Relaxed structures: Fm-3m MgO(100) on F-43m ErNiSb(100)

9 cells of MgO(100) on 4 of ErNiSb(100), with [01-1] along [01-1]; the film is strained by −0.4% and −0.4% in the plane and +0.5% along its normal. The learned potential PET-MAD placed the film on the substrate, for up to three pairs of terminations. DFT then relaxed up to 6 Å on each side of the interface, with the rest of the substrate held and the rest of the film rigid, and the same atoms of each slab alone.

The strained slab of Fm-3m MgO(100) alone (81 Mg and 81 O atoms), relaxed in r2SCAN+rVV10:
162
Lattice="0 8.8411 0 -8.8411 0 0 0 0 30.24" pbc="T T F"
O -6.637 1.465 6.676
O -3.689 1.465 6.676
O -0.743 1.465 6.676
Mg -8.11 2.938 6.717
Mg -5.163 2.938 6.717
Mg -2.216 2.938 6.717
O -6.637 4.412 6.676
O -3.689 4.412 6.676
O -0.743 4.412 6.676
Mg -8.11 5.885 6.717
Mg -5.163 5.885 6.717
Mg -2.216 5.885 6.717
O -6.637 7.359 6.676
O -3.689 7.359 6.676
O -0.743 7.359 6.676
Mg -8.11 8.832 6.717
Mg -5.163 8.832 6.717
Mg -2.216 8.832 6.717
Mg -6.637 1.465 8.802
Mg -3.689 1.465 8.802
Mg -0.742 1.465 8.802
O -8.11 2.938 8.809
O -5.163 2.938 8.809
O -2.216 2.938 8.809
Mg -6.637 4.412 8.802
Mg -3.689 4.412 8.802
Mg -0.742 4.412 8.802
O -8.11 5.885 8.809
O -5.163 5.885 8.809
O -2.216 5.885 8.809
Mg -6.637 7.359 8.802
Mg -3.689 7.359 8.802
Mg -0.742 7.359 8.802
O -8.11 8.832 8.809
O -5.163 8.832 8.809
O -2.216 8.832 8.809
O -6.636 1.465 10.912
O -3.689 1.465 10.912
O -0.742 1.465 10.912
Mg -8.11 2.938 10.913
Mg -5.163 2.938 10.913
Mg -2.216 2.938 10.913
O -6.636 4.412 10.912
O -3.689 4.412 10.912
O -0.742 4.412 10.912
Mg -8.11 5.885 10.913
Mg -5.163 5.885 10.913
Mg -2.216 5.885 10.913
O -6.636 7.359 10.912
O -3.689 7.359 10.912
O -0.742 7.359 10.912
Mg -8.11 8.832 10.913
Mg -5.163 8.832 10.913
Mg -2.216 8.832 10.913
Mg -6.636 1.465 13.018
Mg -3.689 1.465 13.018
Mg -0.742 1.465 13.018
O -8.11 2.938 13.018
O -5.163 2.938 13.018
O -2.216 2.938 13.018
Mg -6.636 4.412 13.018
Mg -3.689 4.412 13.018
Mg -0.742 4.412 13.018
O -8.11 5.885 13.018
O -5.163 5.885 13.018
O -2.216 5.885 13.018
Mg -6.636 7.359 13.018
Mg -3.689 7.359 13.018
Mg -0.742 7.359 13.018
O -8.11 8.832 13.018
O -5.163 8.832 13.018
O -2.216 8.832 13.018
O -6.636 1.465 15.12
O -3.689 1.465 15.12
O -0.742 1.465 15.12
Mg -8.11 2.938 15.12
Mg -5.163 2.938 15.12
Mg -2.216 2.938 15.12
O -6.636 4.412 15.12
O -3.689 4.412 15.12
O -0.742 4.412 15.12
Mg -8.11 5.885 15.12
Mg -5.163 5.885 15.12
Mg -2.216 5.885 15.12
O -6.636 7.359 15.12
O -3.689 7.359 15.12
O -0.742 7.359 15.12
Mg -8.11 8.832 15.12
Mg -5.163 8.832 15.12
Mg -2.216 8.832 15.12
Mg -6.636 1.465 17.222
Mg -3.689 1.465 17.222
Mg -0.742 1.465 17.222
O -8.11 2.938 17.222
O -5.163 2.938 17.222
O -2.216 2.938 17.222
Mg -6.636 4.412 17.222
Mg -3.689 4.412 17.222
Mg -0.742 4.412 17.222
O -8.11 5.885 17.222
O -5.163 5.885 17.222
O -2.216 5.885 17.222
Mg -6.636 7.359 17.222
Mg -3.689 7.359 17.222
Mg -0.742 7.359 17.222
O -8.11 8.832 17.222
O -5.163 8.832 17.222
O -2.216 8.832 17.222
O -6.638 1.464 19.309
O -3.691 1.464 19.309
O -0.744 1.464 19.309
Mg -8.112 2.938 19.327
Mg -5.165 2.938 19.327
Mg -2.218 2.938 19.327
O -6.638 4.412 19.309
O -3.691 4.412 19.309
O -0.744 4.412 19.309
Mg -8.112 5.885 19.327
Mg -5.165 5.885 19.327
Mg -2.218 5.885 19.327
O -6.638 7.359 19.309
O -3.691 7.359 19.309
O -0.744 7.359 19.309
Mg -8.112 8.832 19.327
Mg -5.165 8.832 19.327
Mg -2.218 8.832 19.327
Mg -6.639 1.465 21.426
Mg -3.692 1.465 21.426
Mg -0.745 1.465 21.426
O -8.113 2.938 21.407
O -5.165 2.938 21.407
O -2.218 2.938 21.407
Mg -6.639 4.412 21.426
Mg -3.692 4.412 21.426
Mg -0.745 4.412 21.426
O -8.113 5.885 21.407
O -5.165 5.885 21.407
O -2.218 5.885 21.407
Mg -6.639 7.359 21.426
Mg -3.692 7.359 21.426
Mg -0.745 7.359 21.426
O -8.113 8.832 21.407
O -5.165 8.832 21.407
O -2.218 8.832 21.407
O -6.638 1.465 23.533
O -3.691 1.465 23.533
O -0.744 1.465 23.533
Mg -8.112 2.938 23.518
Mg -5.165 2.938 23.518
Mg -2.218 2.938 23.518
O -6.638 4.412 23.533
O -3.691 4.412 23.533
O -0.744 4.412 23.533
Mg -8.112 5.885 23.518
Mg -5.165 5.885 23.518
Mg -2.218 5.885 23.518
O -6.638 7.359 23.533
O -3.691 7.359 23.533
O -0.744 7.359 23.533
Mg -8.112 8.832 23.518
Mg -5.165 8.832 23.518
Mg -2.218 8.832 23.518
